Relaxed surfaces of GaO2Zn2N (R3m)

Miller indices refer to the conventional cell with roughly a = 3.2 Å, c = 23.6 Å. A slab's termination, or an adsorbate's site, needn't be the most stable one. Unless it was free, the lattice is the bulk crystal's, which may come from another functional.

A (10-11) slab (5 Ga, 5 N, 10 O and 10 Zn atoms), relaxed in r2SCAN with the first 10 atoms held:
30
Lattice="3.2038 0 0 -1.6019 7.9091 0 0 0 26.4026" pbc="T T F"
N 1.602 7.82 10.932
Zn 1.602 5.833 11.166
O 0 2.574 12.481
Ga 0 0.648 12.708
O 1.602 5.313 13.09
Zn 1.602 3.392 13.316
N 1.602 0.235 13.688
Zn 0 6.157 13.922
O 1.602 2.898 15.237
Ga 1.602 0.973 15.463
O 0 1.91 6.927
Ga 0 0.237 7.539
Zn 1.602 2.872 7.496
O 1.602 4.715 7.661
N 0 7.471 8.208
Zn 0 5.443 8.365
O 1.602 2.245 9.687
Ga 1.602 0.38 10.014
O 0 5.014 10.393
Zn 0 3.092 10.467
O 0 5.643 15.922
Zn 0 3.708 15.998
N 0 0.589 16.441
Zn 1.602 6.543 16.658
O 0 3.27 17.986
Ga 0 1.305 18.29
Zn 1.602 4.081 18.581
O 1.602 5.947 18.778
N 1.602 0.962 19.184
Zn 0 7.009 19.214

A (11-20) slab (7 Ga, 7 N, 14 O and 14 Zn atoms), relaxed in r2SCAN:
42
Lattice="5.5491 0 0 1.8497 7.8548 0 0 0 23.5513" pbc="T T F"
N 3.754 7.318 6.935
O 5.517 1.891 6.972
O 1.932 4.549 6.974
Zn 1.64 2.747 7.123
Ga 0.222 0.106 7.237
Zn 3.57 5.451 7.161
Zn 4.565 2.643 8.517
Zn 6.499 5.303 8.507
Ga 4.639 7.845 8.53
O 2.739 1.925 8.554
O 4.657 4.569 8.556
N 6.475 7.301 8.579
O 5.525 1.923 10.157
Zn 1.83 2.643 10.181
O 1.865 4.579 10.165
Zn 3.72 5.317 10.177
N 3.715 7.322 10.171
Ga 1.863 7.839 10.198
O 2.765 1.929 11.776
Zn 4.62 2.637 11.776
O 4.639 4.572 11.776
Zn 6.494 5.303 11.776
N 6.474 7.308 11.776
Ga 4.627 7.844 11.776
O 5.525 1.923 13.395
Zn 1.83 2.643 13.37
O 1.865 4.579 13.386
Zn 3.72 5.317 13.374
N 3.715 7.322 13.381
Ga 1.863 7.839 13.353
O 2.739 1.925 14.997
Zn 4.565 2.643 15.034
O 4.657 4.569 14.995
Zn 6.499 5.303 15.044
N 6.475 7.301 14.972
Ga 4.639 7.845 15.022
Ga 0.222 0.106 16.314
Zn 1.64 2.747 16.428
Zn 3.57 5.451 16.39
O 5.517 1.891 16.58
O 1.932 4.549 16.577
N 3.754 7.318 16.617
